Relaxed surfaces of SrBiMnFeO6 (R3)

Miller indices refer to the conventional cell with roughly a = 5.5 Å, c = 13.2 Å. A slab's termination, or an adsorbate's site, needn't be the most stable one. Unless it was free, the lattice is the bulk crystal's, which may come from another functional.

A (01-12) slab (3 Bi, 3 Fe, 3 Mn, 18 O and 3 Sr atoms, net moment 24 μB), relaxed in r2SCAN+U with the first 10 atoms held:
30
Lattice="5.469 0 0 0 5.5073 0 0 0 25.3775" pbc="T T F"
O 4 4.01 11.581
O 1.3 4.338 11.728
Mn 2.857 0 11.784
Fe 0.106 2.754 11.796
O 4.319 1.181 12.026
O 1.54 1.408 12.064
Bi 0.391 0 13.546
Sr 2.895 2.754 13.71
O 2.717 5.269 13.712
O 0.115 3.07 13.797
O 1.491 1.462 7.885
O 4.181 1.471 7.932
Fe 2.821 0.012 8.01
Mn 0.115 2.745 8.016
O 1.483 4.09 8.06
O 4.2 4.094 8.085
Bi 2.856 2.714 9.359
O 0.148 2.595 9.848
Sr 0.068 5.496 9.823
O 2.815 0.267 9.914
O 1.254 1.217 15.504
O 4.019 1.676 15.629
Mn 0.169 2.77 15.696
Fe 2.917 5.46 15.697
O 4.43 4.268 15.901
O 1.707 3.863 15.964
Bi 3.207 2.565 17.437
Sr 0.314 0 17.499
O 5.441 2.531 17.619
O 2.889 0.419 17.666
